Relaxed structures from a DFT study of an adlayer of iPr-amd on Al/Ni-terminated NiAl(110)

They can include metastable forms and reference structures, such as a clean host or a free molecule. Learned potentials proposed many of the starting structures, and made any amorphous part.

A slab (Al56C32H68N8Ni56), relaxed in rev-vdW-DF2 with the first 56 atoms held:
220
Lattice="14.112 0 0 -4.704 11.6418 0 0 0 27.5" pbc="T T F"
Ni 0 0 6
Ni 7.056 0 6
Al 4.704 0.832 6
Al 11.76 0.832 6
Ni 2.352 1.663 6
Ni 9.408 1.663 6
Al 0 2.495 6
Al 7.056 2.495 6
Ni 4.704 3.326 6
Ni 11.76 3.326 6
Al 2.352 4.158 6
Al 9.408 4.158 6
Ni 0 4.989 6
Ni 7.056 4.989 6
Al -2.352 5.821 6
Al 4.704 5.821 6
Ni 2.352 6.652 6
Ni 9.408 6.652 6
Al 0 7.484 6
Al 7.056 7.484 6
Ni -2.352 8.316 6
Ni 4.704 8.316 6
Al 2.352 9.147 6
Al 9.408 9.147 6
Ni 0 9.979 6
Ni 7.056 9.979 6
Al -2.352 10.81 6
Al 4.704 10.81 6
Ni 3.528 0 8.037
Ni 10.584 0 8.037
Al 1.176 0.832 8.037
Al 8.232 0.832 8.037
Ni 5.88 1.663 8.037
Ni 12.936 1.663 8.037
Al 3.528 2.495 8.037
Al 10.584 2.495 8.037
Ni 1.176 3.326 8.037
Ni 8.232 3.326 8.037
Al -1.176 4.158 8.037
Al 5.88 4.158 8.037
Ni 3.528 4.989 8.037
Ni 10.584 4.989 8.037
Al 1.176 5.821 8.037
Al 8.232 5.821 8.037
Ni -1.176 6.652 8.037
Ni 5.88 6.652 8.037
Al 3.528 7.484 8.037
Al 10.584 7.484 8.037
Ni 1.176 8.316 8.037
Ni 8.232 8.316 8.037
Al -1.176 9.147 8.037
Al 5.88 9.147 8.037
Ni -3.528 9.979 8.037
Ni 3.528 9.979 8.037
Al 1.176 10.81 8.037
Al 8.232 10.81 8.037
Ni 0.01 0.011 10.007
Al 4.7 0.811 10.035
Ni 2.346 1.666 10.033
Ni 4.714 3.318 10.002
Al -2.334 5.814 10.009
Ni -2.325 8.339 9.97
Ni 4.71 8.289 10.036
Al 2.337 9.148 10.03
Ni 7.066 9.945 10.015
Ni 0.012 9.993 10.013
Al 4.687 10.795 10.026
Ni 2.333 11.632 10.011
Al 11.761 0.817 10.054
Ni 9.422 1.676 10.102
Al 0.035 2.541 10.102
Al 7.078 2.5 10.135
Ni 11.743 3.308 10.068
Al 2.326 4.133 10.106
Ni 0.055 5.019 10.138
Ni 7.083 5.005 10.126
Al 4.722 5.826 10.075
Ni 2.333 6.614 10.055
Ni 9.36 6.613 10.092
Al 0.025 7.508 10.061
Al 9.401 9.143 10.065
Al -2.332 10.818 10.053
Al 9.368 4.114 10.169
Al 7.046 7.465 10.157
Ni 12.96 1.657 11.932
Ni 10.637 5.047 11.933
Ni -1.159 6.674 11.922
Ni 5.834 11.62 11.924
Ni 5.82 1.483 11.981
Al 5.844 4.127 12.043
Ni 3.503 4.989 11.958
Al 10.677 7.53 11.974
Ni 1.178 8.418 11.995
Ni -3.491 9.998 11.958
Ni 3.423 9.987 11.96
Ni -1.113 11.629 12.014
Al 1.193 0.793 12.08
Al 8.187 0.788 12.059
Al 3.555 2.462 12.054
Al -1.189 4.167 12.115
Al 3.459 7.517 12.053
Ni 8.288 8.37 12.076
Al -1.152 9.176 12.145
Al 5.841 9.197 12.074
Al 8.225 10.822 12.114
Ni 5.782 6.627 12.209
Al 10.579 2.512 12.319
Ni 1.239 3.348 12.305
Al 8.283 5.835 12.34
Ni 8.15 3.299 12.423
Al 1.141 5.895 12.488
Al 1.141 10.757 13.07
N 8.32 7.136 13.92
H 12.464 1.677 13.981
H 10.359 6.901 13.977
H 6.015 1.601 14.141
H 5.457 3.3 14.137
H 3.499 5.544 14.105
N 10.532 2.269 14.237
N 6.015 6.881 14.162
H 3.719 10.585 14.157
H 2.727 1.84 14.302
N 1.445 3.438 14.33
N 8.316 2.929 14.447
N 0.919 5.696 14.422
H -1.641 6.884 14.397
H 3.218 8.012 14.448
H 0.326 0.987 14.521
H 0.53 7.701 14.48
C 7.158 7.357 14.622
H 9.596 9.408 14.595
C 9.587 7.221 14.714
H 6.57 11.359 14.743
H 8.24 0.549 14.833
C 5.887 2.505 14.762
C 11.782 1.811 14.858
H 4.661 8.944 14.872
H -1.062 9.36 14.899
C 2.02 2.267 15.043
C 9.47 2.539 15.003
C 1.104 4.516 15.036
C 4.091 5.57 15.038
N 1.215 10.844 15.042
H 4.104 0.17 15.115
H 4.71 4.676 15.075
H -3.01 8.677 15.124
C 3.607 11.131 15.113
H -0.857 3.34 15.16
C 4.921 6.824 15.161
C 0.378 6.852 15.176
C 4.062 8.073 15.157
C 10.016 8.602 15.216
C 1.033 1.141 15.35
H 9.556 5.144 15.315
C 7.179 2.919 15.406
H 6.883 5.057 15.445
C -1.131 6.678 15.355
H 1.582 0.198 15.496
C 11.717 0.411 15.477
H 5.151 2.276 15.535
H -1.387 5.645 15.618
H 7.706 9.164 15.592
H 12.737 0.059 15.696
C 12.414 2.913 15.715
H 4.522 10.972 15.691
C 9.687 6.132 15.78
C 2.358 10.684 15.808
C -0.065 11.086 15.764
H 11.708 3.729 15.912
H 3.386 5.543 15.877
C 7.199 8.23 15.861
C -0.96 9.865 15.871
H 5.404 6.74 16.15
H -1.53 7.345 16.129
H 3.619 8.259 16.14
H 7.37 2.129 16.151
H 3.375 3.514 16.247
C 6.98 4.234 16.162
H 6.204 8.5 16.218
H -1.964 10.169 16.208
H 0.455 1.342 16.264
H 3.637 1.776 16.331
C 2.873 2.544 16.286
H 10.676 6.173 16.252
H 9.76 8.774 16.271
H 11.139 0.352 16.409
C 9.566 2.342 16.509
C 0.857 4.411 16.534
C 1.099 7.236 16.485
H 1.264 8.32 16.538
H 8.939 6.248 16.575
H 2.088 6.776 16.559
H -0.556 9.16 16.606
H 12.785 2.541 16.681
H 7.75 7.783 16.698
H 9.081 1.4 16.801
H 0.652 3.384 16.824
H 6.061 4.179 16.768
H 7.806 4.469 16.841
H -0.014 5.007 16.814
H 10.593 2.295 16.858
N 2.315 10.201 17.015
H 9.074 3.15 17.057
H 1.703 4.775 17.128
C 4.742 0.037 17.18
H 5.39 0.925 17.24
H 2.317 2.472 17.229
H 0.531 6.947 17.382
H 3.732 0.312 17.515
H 4.414 10.373 17.458
C 3.422 10.25 17.948
H 0.436 10.934 17.872
H 3.677 8.074 18.136
H 7.828 0.741 18.363
C 3.467 8.951 18.765
C 3.229 11.435 18.911
H 2.494 8.787 19.253
H 4.246 9.008 19.541
H 2.312 11.292 19.503
H 4.08 11.523 19.604
